Relaxed structures: amorphous Hf66Al19Zr15 oxide

A learned potential made each cell by melting and quenching, and DFT then relaxed it at 0 K.

A cell of the glass, with its volume free (Al6Hf22O65Zr6), relaxed in r2SCAN+rVV10:
99
Lattice="10.5329 0 0 0 10.5329 0 0 0 10.5329" pbc="T T T"
Hf 0.469 2.801 0.039
Al 8.312 7.867 0.029
Hf 5.752 5.825 0.076
O 4.42 1.675 0.235
O 9.697 4.531 0.373
O 5.552 8.313 0.458
Hf 1.884 9.649 0.463
Hf 0.728 6.134 0.767
Hf 8.143 0.248 1.006
Al 8.018 4.359 1.231
O 7.68 6.162 1.248
O 1.507 4.428 1.292
O 3.711 9.908 1.293
O 2.156 7.724 1.399
O 4.45 6.116 1.56
O 8.236 8.777 1.585
O 6.158 4.06 1.748
O 0.942 2.147 1.95
Hf 4.968 2.35 1.975
O 0.633 9.816 1.968
Hf 4.33 8.094 2.076
O 10.357 7.017 2.387
O 6.636 1.164 2.453
O 8.699 3.609 2.623
O 9.081 0.919 2.674
O 3.634 3.673 2.702
Al 1.847 3.499 2.835
Zr 8.295 7.208 2.982
Hf 5.08 5.04 3.282
O 6.098 6.856 3.346
O 5.419 9.281 3.312
Hf 0.416 0.723 3.435
Hf 1.212 8.221 3.413
O 4.42 1.317 3.648
O 3.228 7.471 3.832
Al 5.854 0.329 3.937
Zr 8.07 2.358 3.936
O 2.123 10.029 4.022
O 6.183 3.489 4.235
O 1.495 4.623 4.249
O 1.828 2.143 4.28
O 10.285 9.323 4.304
O 8.832 5.91 4.352
O 7.832 8.617 4.357
Hf 5.954 8.158 4.96
O 7.217 0.656 5.092
O 9.7 1.227 5.117
Hf 3.174 0.713 5.159
O 4.377 5.142 5.151
O 0.953 7.031 5.173
Hf 10.311 5.343 5.416
O 5.052 10.325 5.608
Al 1.912 3.443 5.67
O 8.293 3.564 5.664
Zr 2.943 6.541 5.676
Hf 8.934 9.767 5.68
O 6.453 6.375 5.89
O 0.234 3.5 6.154
Zr 6.254 4.267 6.233
O 4.493 7.821 6.428
O 2.885 2.238 6.542
O 7.142 8.856 6.681
O 2.321 4.915 6.79
O 2.758 10.218 6.865
Hf 9.325 2.348 6.973
Zr 6.358 0.302 7.18
O 10.036 8.928 7.246
O 9.903 5.942 7.361
O 8.518 0.444 7.456
O 6.916 2.371 7.51
O 2.365 7.594 7.477
O 0.485 1.179 7.661
O 4.814 3.852 7.667
Hf 6.248 7.199 7.746
Al 3.607 8.888 7.687
O 7.219 5.203 7.778
Hf 0.514 7.425 8.167
O 4.738 1.116 8.334
Hf 2.472 1.197 8.293
O 5.375 9.182 8.345
O 9.675 3.376 8.671
Zr 3.162 4.822 8.716
O 4.711 6.416 8.879
Hf 10.001 10.414 8.896
Hf 8.803 5.14 8.997
Hf 5.718 2.748 9.212
O 2.078 3.127 9.223
O 3.152 9.768 9.271
O 1.641 6.041 9.476
O 7.278 6.945 9.466
O 0.67 8.884 9.57
O 8.481 9.467 9.816
O 9.739 6.869 9.931
O 1.307 0.853 10.048
O 7.237 4.113 10.099
O 4.568 4.203 10.141
O 6.681 0.852 10.176
Hf 4.994 10.163 10.173
O 9.455 1.323 10.443
